Relaxed structures from a DFT study of S substituting for Si at the coincidence interface of C54 TiSi2(001) with bcc Ta(110)

They can include metastable forms and reference structures, such as a clean host or a free molecule. Learned potentials proposed many of the starting structures, and made any amorphous part.

A periodic cell (SSi71Ta60Ti36), relaxed in r2SCAN with the first 33 atoms held:
168
Lattice="7.1153 4.1324 0 -7.2 12.3972 0 -0.6965 -0.1469 22.2986" pbc="T T T"
Ta 2.035 4.507 18.835
Ta 0.564 1.54 19.219
Ta -2.115 6.433 19.221
Ta 0.659 7.025 19.24
Ta 3.507 7.469 19.218
Ta -0.79 9.544 19.167
Ta -2.353 11.867 19.162
Ta -3.794 14.383 19.241
Ta -1.022 14.981 19.207
Ta -0.773 4.052 19.287
Ta 4.842 4.965 19.277
Ta -3.633 8.828 19.296
Ta 0.491 12.584 19.294
Ta 2.095 10.055 19.424
Ta -5.242 11.346 19.424
Si 4.44 3.232 21.324
Si -0.367 5.791 21.334
Si -2.848 10.268 21.32
Si -0.292 11.151 21.319
Si 2.057 1.671 21.457
Si -0.278 2.968 21.527
Ti 2.036 4.512 21.451
Si 4.355 6.055 21.519
Si -3.042 7.256 21.472
Si 2.013 7.353 21.452
Si -0.079 14.169 21.454
Ti -0.282 0.277 21.595
Ti -2.762 4.611 21.595
Ti -0.439 8.493 21.567
Ti -2.695 12.928 21.564
Ti -5.122 8.642 21.68
Si 1.973 9.988 21.915
Si -5.097 11.433 21.916
Si 3.97 4.01 1.306
Si 1.478 5.334 1.295
Ti -0.868 6.714 1.334
Ti -0.879 15.026 1.312
Ti 1.568 2.588 1.393
Si -0.781 3.975 1.388
Si 6.23 5.378 1.363
Ti 3.882 6.757 1.395
Si 1.528 8.12 1.377
Si -0.936 9.451 1.365
Si -0.809 12.281 1.354
Si -3.276 13.619 1.374
Si -3.212 8.127 1.488
Si 3.896 9.465 1.524
Ti -3.165 10.847 1.528
Ti 1.421 10.884 1.519
Si -5.639 12.279 1.513
Si 1.459 13.602 1.465
Ti -0.873 2.609 3.55
Ti 3.891 2.626 3.515
Si 1.551 4.022 3.503
Si 6.295 4.008 3.497
Si -0.919 5.341 3.537
Si 3.823 5.335 3.502
Ti 1.497 6.719 3.498
Si -0.849 8.133 3.519
Ti -0.881 10.879 3.525
Si -0.926 13.632 3.482
Si 1.48 1.252 3.569
Ti -3.242 6.732 3.618
Si 3.909 8.119 3.601
Si 1.469 9.437 3.568
Si -3.272 9.465 3.635
Ti -5.629 10.87 3.583
Si -3.235 12.29 3.567
Si 1.533 12.273 3.595
Ti 5.061 4.706 5.638
Si 0.286 7.431 5.625
Si -6.894 11.621 5.616
Si -2.078 14.297 5.612
Si 0.355 1.962 5.704
Si -2.107 3.294 5.733
Si 2.655 3.299 5.665
Ti 0.318 4.66 5.663
Si 2.706 6.095 5.662
Si -4.473 7.444 5.711
Ti 2.675 8.818 5.734
Si -4.405 10.216 5.711
Si 0.343 10.214 5.654
Si -2.12 11.536 5.694
Ti -4.479 12.964 5.653
Ti 0.28 12.961 5.651
Si -2.004 6.05 5.784
Ti -2.049 8.788 5.758
Si 5.083 3.247 7.669
Si 0.251 6.11 7.665
Si 0.235 14.396 7.668
Ti 0.305 0.537 7.842
Si 2.721 1.939 7.811
Ti 2.548 4.711 7.818
Si 5.045 6.048 7.824
Ti 0.312 8.874 7.781
Si 2.702 10.286 7.842
Si 0.196 11.54 7.767
Si -4.524 11.639 7.756
Ti -2.105 12.96 7.839
Si 0.193 3.29 7.9
Si 2.555 7.396 7.877
Ti -4.355 8.83 7.858
Si -1.998 10.245 7.889
Ti -2.172 4.663 8.019
Si -2.06 7.343 8.017
Si 3.962 3.859 9.613
S -5.721 9.531 9.668
Ti 1.453 2.38 9.935
Ti 0.741 7.059 9.885
Si 2.812 8.966 9.909
Ti -3.466 10.982 9.865
Ti 1.467 11.196 9.918
Ti -0.887 14.914 9.871
Ti 3.815 6.595 9.999
Si 6.097 5.185 10.09
Si -0.988 12.128 10.051
Si -5.768 12.216 10.08
Si -3.236 13.712 10.123
Si -0.888 3.827 10.215
Si -0.601 9.426 10.241
Si -1.851 6.195 10.309
Si -3.258 8.422 10.305
Si 1.894 4.795 10.469
Ta 4.182 3.483 12.099
Ta -5.739 9.794 12.079
Ta -2.829 4.755 12.245
Ta 1.42 8.553 12.169
Ta -4.413 12.807 12.238
Ta -1.43 2.358 12.308
Ta -0.05 5.453 12.255
Ta -4.265 7.204 12.316
Ta -1.368 7.855 12.256
Ta -2.869 10.26 12.31
Ta -0.073 10.977 12.297
Ta -7.248 12.268 12.293
Ta -1.577 13.4 12.286
Ta 1.379 3.026 12.493
Ta 2.779 6.06 12.503
Ta 0.637 1.37 14.641
Ta -0.757 3.934 14.626
Ta 2.093 4.467 14.631
Ta 4.925 4.999 14.584
Ta -2.181 6.402 14.608
Ta 0.655 7.01 14.59
Ta 3.546 7.57 14.644
Ta -3.664 8.87 14.612
Ta -0.789 9.448 14.617
Ta 2.039 9.996 14.621
Ta -5.122 11.298 14.582
Ta -2.266 11.9 14.591
Ta 0.624 12.473 14.59
Ta -3.695 14.348 14.558
Ta -0.864 14.913 14.599
Ta -1.491 2.411 16.932
Ta 1.321 2.899 16.863
Ta 4.198 3.487 16.873
Ta -2.903 4.927 16.918
Ta -0.085 5.489 16.892
Ta 2.819 6.066 16.861
Ta -4.381 7.39 16.95
Ta -1.495 7.94 16.89
Ta 1.355 8.557 16.928
Ta -5.832 9.854 16.944
Ta -3 10.386 16.894
Ta -0.102 10.993 16.91
Ta -7.293 12.307 16.897
Ta -4.451 12.82 16.918
Ta -1.6 13.432 16.873

A slab (SSi71Ta60Ti36), relaxed in r2SCAN with the first 33 atoms held:
168
Lattice="7.1153 4.1324 0 -7.2 12.3972 0 0 0 33.49" pbc="T T F"
Ta 2.035 4.507 12.971
Ta -0.79 9.544 13.303
Ta -2.353 11.867 13.297
Ta -1.022 14.981 13.343
Ta 0.564 1.54 13.354
Ta 3.406 1.986 13.377
Ta -0.773 4.052 13.422
Ta 4.842 4.965 13.412
Ta -2.115 6.433 13.356
Ta 0.659 7.025 13.376
Ta 3.507 7.469 13.354
Ta -3.633 8.828 13.431
Ta 0.491 12.584 13.43
Ta 2.095 10.055 13.56
Ta -5.242 11.346 13.56
Si 4.44 3.232 15.46
Si -0.367 5.791 15.47
Si -2.848 10.268 15.456
Si -0.292 11.151 15.455
Si 2.057 1.671 15.593
Ti 2.036 4.512 15.587
Si -3.042 7.256 15.608
Si 2.013 7.353 15.588
Si -0.079 14.169 15.589
Si -0.278 2.968 15.663
Ti 6.833 4.409 15.73
Si 4.355 6.055 15.655
Ti -0.439 8.493 15.702
Ti 4.353 8.743 15.731
Ti -2.695 12.928 15.699
Ti 1.993 12.774 15.815
Si 1.973 9.988 16.05
Si -5.097 11.433 16.051
S -0.833 9.47 4.879
Ta 1.321 2.969 6.513
Ta 4.162 3.53 6.516
Ta -0.073 5.451 6.522
Ta 2.766 6.045 6.49
Ta 5.598 6.564 6.523
Ta -1.584 7.852 6.508
Ta 1.303 8.516 6.475
Ta 4.161 9.059 6.503
Ta -2.977 10.43 6.49
Ta -0.106 11.089 6.519
Ta -4.46 12.881 6.508
Ta -1.605 13.488 6.538
Ta 1.279 14.03 6.526
Ta -0.184 16.463 6.519
Ta 2.71 11.541 6.568
Ta 0.61 1.457 8.728
Ta -0.819 3.953 8.718
Ta 2.034 4.509 8.683
Ta 4.881 5.049 8.716
Ta 0.606 7.004 8.7
Ta 3.454 7.552 8.71
Ta -0.83 9.474 8.735
Ta -2.298 11.936 8.728
Ta -3.74 14.398 8.714
Ta -2.252 6.414 8.772
Ta -3.686 8.921 8.761
Ta 2.017 10.029 8.76
Ta -5.149 11.38 8.754
Ta 0.581 12.526 8.795
Ta -0.893 14.974 8.753
Ta 1.282 2.923 10.996
Ta 4.162 3.522 11.015
Ta 6.997 4.082 11.049
Ta -0.101 5.495 11.01
Ta 2.786 6.092 10.992
Ta -1.532 7.945 11.042
Ta -1.599 13.459 11.029
Ta 5.593 6.573 11.054
Ta 1.322 8.559 11.063
Ta 4.174 9.059 11.052
Ta -2.998 10.412 11.055
Ta -0.12 10.996 11.062
Ta 2.709 11.529 11.102
Ta -4.465 12.847 11.065
Ta 1.282 14.023 11.112
Si 3.288 3.853 17.738
Si 0.79 5.182 17.745
Ti 0.883 2.435 17.829
Si -1.465 3.817 17.818
Si 5.543 5.215 17.808
Ti -1.561 6.551 17.761
Ti 3.197 6.599 17.83
Si 0.841 7.952 17.822
Si -1.628 9.28 17.805
Si -1.506 12.125 17.795
Si -3.966 13.464 17.816
Ti -1.567 14.867 17.752
Si -3.904 7.965 17.906
Si -6.331 12.128 17.945
Si 0.769 13.446 17.898
Si 3.197 9.299 17.954
Ti -3.856 10.693 17.951
Ti 0.725 10.716 17.958
Si 5.654 3.848 19.94
Si 3.172 5.174 19.944
Si -1.502 7.946 19.946
Si -1.61 13.466 19.93
Si 0.833 1.088 20.009
Ti 3.231 2.475 19.954
Si 0.897 3.861 19.955
Si -1.589 5.173 19.956
Ti 0.833 6.555 19.976
Ti 5.589 6.581 19.984
Si 3.239 7.952 20.029
Si -3.965 9.307 20.031
Si 0.784 9.271 20.02
Ti -1.56 10.701 19.962
Ti 3.188 10.704 20.028
Si -3.912 12.137 19.995
Si 0.832 12.115 20.029
Ti 0.809 14.847 20.011
Si -0.287 1.797 22.118
Si 2.007 3.153 22.134
Ti -0.342 4.514 22.099
Ti 4.426 4.527 22.074
Si -2.678 5.889 22.148
Si 2.066 5.878 22.139
Si -0.39 7.236 22.149
Si 4.37 7.258 22.139
Ti -2.735 8.611 22.104
Si -5.101 10.017 22.113
Si -0.352 10.013 22.145
Si -2.783 11.351 22.101
Si 1.933 11.383 22.113
Ti -5.126 12.798 22.11
Ti -0.409 12.773 22.113
Si -2.734 14.193 22.055
Si -0.426 15.536 22.099
Ti 2 8.629 22.156
Si 4.427 3.122 24.192
Ti 6.874 4.508 24.244
Si -0.284 5.848 24.229
Si 4.458 5.875 24.225
Si -2.969 7.25 24.214
Si -2.679 10.015 24.228
Si -5.06 11.368 24.217
Ti -2.719 12.817 24.169
Ti 1.982 12.778 24.246
Si -0.292 14.178 24.213
Si 2.151 1.764 24.285
Si -0.324 3.151 24.269
Si 1.975 7.221 24.286
Ti -0.333 8.629 24.34
Si 2.002 10.125 24.268
Si -0.453 11.391 24.288
Ti 2.025 4.531 24.392
Ti 4.31 8.62 24.36
Si -1.818 6.448 26.026
Si 5.588 5.173 26.312
Si 2.157 8.769 26.269
Ti -3.796 10.68 26.327
Si -6.052 12.004 26.345
Ti -1.468 14.896 26.307
Ti 0.852 2.343 26.402
Si -1.408 3.632 26.373
Si 3.497 3.7 26.412
Ti 3.326 6.475 26.393
Ti 0.604 6.73 26.395
Ti 0.712 10.838 26.412
Si -1.577 12.201 26.424
Si -3.81 13.469 26.386
Si 0.751 13.581 26.411
Si -4.359 8.186 26.742
Si 1.612 4.644 27.239

A slab (SSi71Ta60Ti36), relaxed in r2SCAN with the first 33 atoms held:
168
Lattice="7.1153 4.1324 0 -7.2 12.3972 0 0 0 33.49" pbc="T T F"
Ta 2.035 4.507 12.971
Ta -0.79 9.544 13.303
Ta -2.353 11.867 13.297
Ta -1.022 14.981 13.343
Ta 0.564 1.54 13.354
Ta 3.406 1.986 13.377
Ta -0.773 4.052 13.422
Ta 4.842 4.965 13.412
Ta -2.115 6.433 13.356
Ta 0.659 7.025 13.376
Ta 3.507 7.469 13.354
Ta -3.633 8.828 13.431
Ta 0.491 12.584 13.43
Ta 2.095 10.055 13.56
Ta -5.242 11.346 13.56
Si 4.44 3.232 15.46
Si -0.367 5.791 15.47
Si -2.848 10.268 15.456
Si -0.292 11.151 15.455
Si 2.057 1.671 15.593
Ti 2.036 4.512 15.587
Si -3.042 7.256 15.608
Si 2.013 7.353 15.588
Si -0.079 14.169 15.589
Si -0.278 2.968 15.663
Ti 6.833 4.409 15.73
Si 4.355 6.055 15.655
Ti -0.439 8.493 15.702
Ti 4.353 8.743 15.731
Ti -2.695 12.928 15.699
Ti 1.993 12.774 15.815
Si 1.973 9.988 16.05
Si -5.097 11.433 16.051
Ta 1.314 2.972 6.508
Ta 4.163 3.528 6.511
Ta -0.099 5.486 6.513
Ta 2.75 6.041 6.508
Ta 5.589 6.573 6.518
Ta -1.557 7.955 6.532
Ta 1.311 8.522 6.532
Ta 4.16 9.089 6.517
Ta -2.995 10.423 6.543
Ta -0.142 10.984 6.543
Ta 2.704 11.539 6.54
Ta -4.448 12.886 6.53
Ta -1.58 13.453 6.53
Ta 1.274 14.002 6.538
Ta -0.18 16.454 6.515
Ta 0.605 1.456 8.72
Ta -0.818 3.963 8.709
Ta 2.032 4.507 8.687
Ta 4.882 5.051 8.707
Ta -2.239 6.445 8.747
Ta 0.606 7.007 8.72
Ta 3.459 7.557 8.721
Ta -0.834 9.474 8.749
Ta -2.303 11.934 8.747
Ta -3.742 14.402 8.718
Ta -0.898 14.964 8.743
Ta -3.698 8.911 8.771
Ta 2.022 10.036 8.767
Ta -5.159 11.373 8.764
Ta 0.56 12.497 8.77
Ta 1.278 2.922 10.995
Ta 4.162 3.523 11.012
Ta 6.998 4.079 11.044
Ta -0.097 5.489 11.017
Ta 2.787 6.091 10.993
Ta 5.591 6.575 11.049
Ta -1.532 7.944 11.043
Ta 4.183 9.068 11.049
Ta -1.605 13.463 11.037
Ta 1.333 8.558 11.071
Ta -3.013 10.414 11.061
Ta -0.126 10.994 11.062
Ta 2.705 11.528 11.111
Ta -4.468 12.851 11.069
Ta 1.272 14.013 11.108
Si 3.284 3.838 17.743
Si 0.79 5.176 17.743
Ti 0.878 2.426 17.829
Si -1.467 3.812 17.8
Si 5.538 5.203 17.799
Ti -1.557 6.557 17.756
Ti 3.192 6.593 17.822
Si 0.837 7.961 17.816
Si -1.629 9.299 17.811
Si -1.502 12.131 17.816
Si -3.968 13.462 17.824
Ti -1.567 14.863 17.756
Si -3.897 7.982 17.905
Si 3.209 9.31 17.942
Si -6.325 12.119 17.95
Si 0.766 13.452 17.904
Ti -3.856 10.699 17.959
Ti 0.728 10.729 17.956
Si 5.665 3.842 19.942
Si 0.901 3.856 19.943
Si -1.577 5.172 19.931
Si 3.174 5.165 19.93
Ti 5.594 6.576 19.95
Si -1.505 7.955 19.943
Si 0.832 1.079 20.01
Ti 3.239 2.468 19.977
Ti 0.837 6.559 19.959
Si 3.221 7.954 19.988
Si -3.973 9.311 20.043
Si 0.779 9.282 20.012
Ti -1.564 10.707 20.001
Ti 3.187 10.711 20.011
Si -3.902 12.144 20.016
Si 0.831 12.118 20.037
Si -1.615 13.471 19.96
Ti 0.806 14.85 20.032
Si -0.318 1.785 22.102
Si 2.01 3.135 22.139
Ti -0.35 4.507 22.083
Ti 4.409 4.489 22.054
Si -2.654 5.901 22.085
Si 2.042 5.869 22.126
Si -0.389 7.244 22.133
Si 4.37 7.278 22.06
Ti -2.726 8.632 22.109
Ti 2.013 8.618 22.131
Si -5.085 10.051 22.137
Si 1.943 11.378 22.107
Ti -5.152 12.786 22.126
Ti -0.383 12.786 22.13
Si -2.751 14.152 22.149
Si -0.442 15.523 22.139
Si -0.34 9.997 22.159
Si -2.777 11.412 22.16
Si 4.454 5.904 24.05
Si 1.897 1.758 24.213
Si 4.562 3.147 24.226
Si -0.431 3.168 24.248
Si -0.26 5.825 24.204
Si -2.974 7.226 24.152
Si -0.376 11.391 24.244
Ti 2.005 12.774 24.242
Ti 6.78 4.537 24.316
Si 2.081 7.187 24.288
Ti 4.322 8.678 24.265
Si -2.738 10.009 24.257
Si 2.039 10.036 24.252
Si -5.17 11.427 24.302
Si -0.294 14.165 24.277
Ti 2.073 4.545 24.37
Ti -0.292 8.576 24.393
Ti -2.779 12.793 24.358
Si 3.233 2.349 25.991
Si -1.765 6.792 26.055
Si -1.206 4.413 26.287
Ti 3.909 6.567 26.273
Si 2.317 8.601 26.282
Ti 0.759 2.736 26.382
Ti 0.786 6.43 26.393
Si -1.598 9.577 26.355
Ti -3.922 10.688 26.399
Ti 0.855 10.706 26.373
Si -1.259 12.117 26.401
Si 0.886 13.476 26.444
Ti -1.46 14.813 26.416
Si -6.141 12.159 26.482
Si -4.085 8.047 26.566
S 2.33 4.801 26.96
Si 6.172 4.914 26.976
Si -3.205 12.969 27.292

A slab (Si72Ta60Ti36), relaxed in r2SCAN with the first 33 atoms held:
168
Lattice="7.1153 4.1324 0 -7.2 12.3972 0 0 0 33.49" pbc="T T F"
Ta 2.035 4.507 12.971
Ta -0.79 9.544 13.303
Ta -2.353 11.867 13.297
Ta -1.022 14.981 13.343
Ta 0.564 1.54 13.354
Ta 3.406 1.986 13.377
Ta -0.773 4.052 13.422
Ta 4.842 4.965 13.412
Ta -2.115 6.433 13.356
Ta 0.659 7.025 13.376
Ta 3.507 7.469 13.354
Ta -3.633 8.828 13.431
Ta 0.491 12.584 13.43
Ta 2.095 10.055 13.56
Ta -5.242 11.346 13.56
Si 4.44 3.232 15.46
Si -0.367 5.791 15.47
Si -2.848 10.268 15.456
Si -0.292 11.151 15.455
Si 2.057 1.671 15.593
Ti 2.036 4.512 15.587
Si -3.042 7.256 15.608
Si 2.013 7.353 15.588
Si -0.079 14.169 15.589
Si -0.278 2.968 15.663
Ti 6.833 4.409 15.73
Si 4.355 6.055 15.655
Ti -0.439 8.493 15.702
Ti 4.353 8.743 15.731
Ti -2.695 12.928 15.699
Ti 1.993 12.774 15.815
Si 1.973 9.988 16.05
Si -5.097 11.433 16.051
Ta 1.315 2.972 6.508
Ta 4.163 3.528 6.511
Ta -0.099 5.486 6.513
Ta 2.75 6.041 6.508
Ta 5.589 6.573 6.518
Ta -1.557 7.955 6.532
Ta 1.311 8.522 6.531
Ta 4.16 9.089 6.517
Ta -2.995 10.424 6.543
Ta -0.142 10.983 6.543
Ta 2.704 11.539 6.54
Ta -4.448 12.886 6.529
Ta -1.58 13.453 6.53
Ta 1.274 14.001 6.538
Ta -0.18 16.454 6.515
Ta 0.605 1.456 8.72
Ta -0.818 3.963 8.709
Ta 2.032 4.507 8.686
Ta 4.882 5.051 8.707
Ta -2.239 6.445 8.747
Ta 0.606 7.007 8.72
Ta 3.459 7.557 8.721
Ta -0.834 9.474 8.749
Ta -2.303 11.934 8.748
Ta -3.742 14.402 8.718
Ta -0.898 14.964 8.743
Ta -3.698 8.911 8.771
Ta 2.022 10.036 8.767
Ta -5.159 11.373 8.765
Ta 0.56 12.497 8.77
Ta 1.278 2.922 10.995
Ta 4.162 3.523 11.012
Ta 6.998 4.079 11.044
Ta -0.097 5.489 11.017
Ta 2.787 6.091 10.993
Ta 5.591 6.575 11.048
Ta -1.533 7.945 11.043
Ta 4.183 9.068 11.05
Ta -1.605 13.463 11.037
Ta 1.333 8.558 11.071
Ta -3.013 10.414 11.062
Ta -0.126 10.994 11.063
Ta 2.705 11.528 11.111
Ta -4.469 12.851 11.069
Ta 1.272 14.013 11.109
Si 3.281 3.835 17.737
Si 0.792 5.177 17.737
Ti 0.876 2.422 17.829
Si -1.469 3.813 17.798
Si 5.538 5.2 17.795
Ti -1.554 6.561 17.757
Ti 3.192 6.596 17.817
Si 0.837 7.966 17.813
Si -1.628 9.301 17.815
Si -1.5 12.128 17.817
Si -3.969 13.456 17.823
Ti -1.569 14.859 17.755
Si -3.894 7.985 17.908
Si 3.213 9.317 17.942
Si 0.766 13.451 17.909
Ti -3.856 10.698 17.962
Ti 0.732 10.731 17.959
Si -6.325 12.113 17.952
Si 5.671 3.836 19.935
Si 0.892 3.857 19.936
Si -1.578 5.175 19.932
Si 3.17 5.165 19.911
Ti 0.829 6.562 19.946
Ti 5.597 6.572 19.94
Si -1.504 7.962 19.95
Si 0.833 1.073 20.014
Ti 3.239 2.463 19.967
Si 3.213 7.957 19.98
Si 0.779 9.283 20.018
Ti -1.559 10.71 20.007
Ti 3.19 10.715 20.016
Si -3.901 12.142 20.021
Si 0.841 12.117 20.048
Si -1.606 13.465 19.959
Ti 0.809 14.848 20.041
Si -3.969 9.312 20.053
Ti 4.393 4.474 22.026
Si 4.378 7.289 22.032
Si -0.34 1.766 22.111
Si 1.999 3.123 22.105
Ti -0.354 4.505 22.083
Si -2.648 5.915 22.091
Si 2.036 5.878 22.085
Si -0.381 7.252 22.141
Ti -2.721 8.633 22.127
Ti 2.024 8.623 22.137
Si 1.953 11.377 22.124
Ti -5.154 12.784 22.142
Ti -0.379 12.785 22.141
Si -2.754 14.136 22.134
Si -5.084 10.05 22.15
Si -0.329 10 22.168
Si -2.773 11.414 22.165
Si -0.449 15.517 22.151
Si 4.408 5.893 23.989
Si 1.839 1.789 24.215
Si -0.49 3.14 24.245
Si 4.549 3.11 24.177
Si -0.275 5.826 24.213
Si -2.93 7.223 24.197
Ti 4.337 8.678 24.238
Ti 2.03 4.528 24.281
Ti 6.725 4.534 24.346
Si 2.105 7.143 24.284
Si -2.715 10.03 24.264
Si 2.073 10.021 24.274
Si -5.167 11.437 24.315
Si -0.365 11.394 24.269
Ti 2.026 12.775 24.265
Si -0.296 14.159 24.292
Ti -0.257 8.59 24.412
Ti -2.754 12.797 24.356
Si 3.18 2.401 26.04
Si -1.627 6.914 26.101
Ti 4.247 6.611 26.241
Si -1.115 4.497 26.29
Si 2.357 8.524 26.274
Ti 0.694 2.698 26.396
Ti 0.92 6.233 26.402
Si -1.581 9.594 26.355
Ti -3.914 10.695 26.413
Ti 0.896 10.716 26.386
Si -1.221 12.152 26.432
Ti -1.5 14.852 26.394
Si -6.104 12.211 26.494
Si 0.897 13.506 26.468
Si -4.044 8.049 26.58
Si 2.625 4.506 26.922
Si 6.196 4.898 27.051
Si -3.194 12.972 27.302

A slab (SSi71Ta60Ti36), relaxed in r2SCAN with the first 33 atoms held:
168
Lattice="7.1153 4.1324 0 -7.2 12.3972 0 0 0 33.49" pbc="T T F"
Ta 2.035 4.507 12.971
Ta -0.79 9.544 13.303
Ta -2.353 11.867 13.297
Ta -1.022 14.981 13.343
Ta 0.564 1.54 13.354
Ta 3.406 1.986 13.377
Ta -0.773 4.052 13.422
Ta 4.842 4.965 13.412
Ta -2.115 6.433 13.356
Ta 0.659 7.025 13.376
Ta 3.507 7.469 13.354
Ta -3.633 8.828 13.431
Ta 0.491 12.584 13.43
Ta 2.095 10.055 13.56
Ta -5.242 11.346 13.56
Si 4.44 3.232 15.46
Si -0.367 5.791 15.47
Si -2.848 10.268 15.456
Si -0.292 11.151 15.455
Si 2.057 1.671 15.593
Ti 2.036 4.512 15.587
Si -3.042 7.256 15.608
Si 2.013 7.353 15.588
Si -0.079 14.169 15.589
Si -0.278 2.968 15.663
Ti 6.833 4.409 15.73
Si 4.355 6.055 15.655
Ti -0.439 8.493 15.702
Ti 4.353 8.743 15.731
Ti -2.695 12.928 15.699
Ti 1.993 12.774 15.815
Si 1.973 9.988 16.05
Si -5.097 11.433 16.051
Ta 1.315 2.972 6.507
Ta 4.163 3.528 6.511
Ta -0.099 5.486 6.513
Ta 2.75 6.041 6.508
Ta 5.59 6.573 6.518
Ta -1.557 7.956 6.532
Ta 1.311 8.523 6.531
Ta 4.16 9.089 6.517
Ta -2.995 10.424 6.543
Ta -0.142 10.984 6.543
Ta 2.704 11.54 6.54
Ta -4.447 12.887 6.529
Ta -1.579 13.453 6.53
Ta 1.275 14.002 6.538
Ta -0.18 16.454 6.515
Ta 0.605 1.457 8.72
Ta -0.818 3.963 8.709
Ta 2.032 4.507 8.686
Ta 4.882 5.051 8.707
Ta -2.239 6.445 8.746
Ta 0.606 7.007 8.72
Ta 3.459 7.557 8.721
Ta -0.834 9.474 8.749
Ta -2.303 11.934 8.747
Ta -3.742 14.402 8.717
Ta -0.898 14.964 8.743
Ta -3.698 8.911 8.771
Ta 2.022 10.036 8.766
Ta -5.159 11.373 8.764
Ta 0.561 12.497 8.77
Ta 1.278 2.923 10.995
Ta 4.162 3.523 11.012
Ta 6.998 4.079 11.043
Ta -0.098 5.489 11.017
Ta 2.787 6.09 10.993
Ta 5.591 6.575 11.049
Ta -1.533 7.944 11.043
Ta 4.183 9.069 11.049
Ta -1.605 13.463 11.036
Ta 1.333 8.558 11.071
Ta -3.012 10.414 11.061
Ta -0.126 10.994 11.063
Ta 2.705 11.528 11.11
Ta -4.469 12.851 11.068
Ta 1.272 14.013 11.108
Si 3.286 3.852 17.747
Si 0.793 5.179 17.743
Ti 0.881 2.432 17.833
Si -1.467 3.812 17.809
Si 5.541 5.21 17.81
Ti -1.559 6.553 17.759
Ti 3.196 6.595 17.831
Si 0.84 7.953 17.814
Si -1.628 9.285 17.809
Si -1.502 12.13 17.799
Si -3.967 13.465 17.817
Ti -1.569 14.871 17.757
Si -3.9 7.973 17.902
Si 3.203 9.3 17.948
Ti 0.725 10.725 17.949
Si -6.33 12.124 17.949
Si 0.767 13.451 17.898
Ti -3.853 10.696 17.951
Si -1.574 5.17 19.948
Si -1.498 7.949 19.942
Si -1.625 13.473 19.939
Si 0.83 1.085 20.01
Ti 3.229 2.469 19.963
Si 0.9 3.862 19.955
Si 5.643 3.853 19.955
Si 3.177 5.166 19.957
Ti 0.845 6.558 19.963
Ti 5.59 6.58 19.973
Si 3.249 7.951 20.016
Si -3.97 9.31 20.032
Si 0.791 9.273 19.997
Ti -1.568 10.708 19.973
Ti 3.194 10.706 20.015
Si -3.916 12.139 20.009
Si 0.832 12.11 20.021
Ti 0.798 14.845 20.022
Si -0.299 1.809 22.119
Si 2.012 3.16 22.119
Ti -0.339 4.537 22.107
Ti 4.427 4.527 22.118
Si -2.668 5.892 22.122
Si -0.384 7.225 22.127
Si 4.375 7.255 22.135
Ti -2.728 8.639 22.102
Ti 2.013 8.625 22.131
Si -5.087 10.036 22.119
Si -0.347 10.004 22.098
Si -2.794 11.392 22.123
Si 1.956 11.392 22.093
Ti -5.158 12.788 22.122
Ti -0.396 12.784 22.094
Si -2.745 14.17 22.105
Si -0.454 15.508 22.109
Si 2.071 5.911 22.15
Si 2.019 1.801 24.248
Si -0.38 3.141 24.218
Si 4.351 3.107 24.24
Ti 6.82 4.484 24.23
Si -2.969 7.27 24.168
Si 2.055 10.053 24.229
Si -0.385 11.371 24.201
Ti 1.976 12.777 24.224
Si -0.343 14.145 24.24
Si -0.272 5.889 24.29
Si 4.489 5.898 24.274
Si 2.022 7.251 24.314
Ti -0.31 8.645 24.259
Ti 4.385 8.663 24.33
Si -2.696 9.985 24.284
Si -5.156 11.376 24.258
Ti -2.784 12.78 24.295
Ti 2.01 4.545 24.366
Si -1.862 6.529 26.048
Si 2.565 8.856 26.291
Si -1.427 11.959 26.288
Ti -1.644 14.662 26.331
Ti 0.658 2.455 26.351
Si 5.546 4.843 26.352
Ti 3.428 6.476 26.441
Ti 0.569 7.08 26.416
Si -1.593 9.348 26.431
Ti -3.906 10.683 26.379
Ti 0.794 10.676 26.362
Si -6.297 11.896 26.376
Si 0.762 13.4 26.406
Si -4.245 13.508 26.39
Si 3.355 3.631 26.501
Si -4.183 8.073 26.562
Si 1.502 4.819 27.101
S 5.662 6.521 27.689
